Relaxed structures: Sc2Ru6B

In Sc2Ru6B, a fraction x of the Sc atoms was replaced by Ti. Every composition used one cell of 9 atoms with 2 of these sites, and the atoms and the lattice relaxed.

Sc2Ru6B (Fm-3m), relaxed in SOGGA (VASP):
{"group": "Fm-3m", "cell": {"a": 7.922}, "sites": [["B", "4a", 0, 0, 0], ["Ru", "24e", 0, 0, 0.264], ["Sc", "8c", 0.25, 0.25, 0.25]]}

ScTiRu6B (F-43m), relaxed in PBEsol (VASP):
{"group": "F-43m", "cell": {"a": 7.872}, "sites": [["B", "4a", 0, 0, 0], ["Ru", "24f", 0, 0, 0.2634], ["Sc", "4c", 0.25, 0.25, 0.25], ["Ti", "4d", 0.25, 0.25, 0.75]]}

ScTiRu6B (F-43m), relaxed in SOGGA (VASP):
{"group": "F-43m", "cell": {"a": 7.852}, "sites": [["B", "4a", 0, 0, 0], ["Ru", "24f", 0, 0, 0.2634], ["Sc", "4c", 0.25, 0.25, 0.25], ["Ti", "4d", 0.25, 0.25, 0.75]]}

Ti2Ru6B (Fm-3m), relaxed in PBEsol (VASP):
{"group": "Fm-3m", "cell": {"a": 7.806}, "sites": [["B", "4a", 0, 0, 0], ["Ru", "24e", 0, 0, 0.2629], ["Ti", "8c", 0.25, 0.25, 0.25]]}

Ti2Ru6B (Fm-3m), relaxed in SOGGA (VASP):
{"group": "Fm-3m", "cell": {"a": 7.786}, "sites": [["B", "4a", 0, 0, 0], ["Ru", "24e", 0, 0, 0.2628], ["Ti", "8c", 0.25, 0.25, 0.25]]}
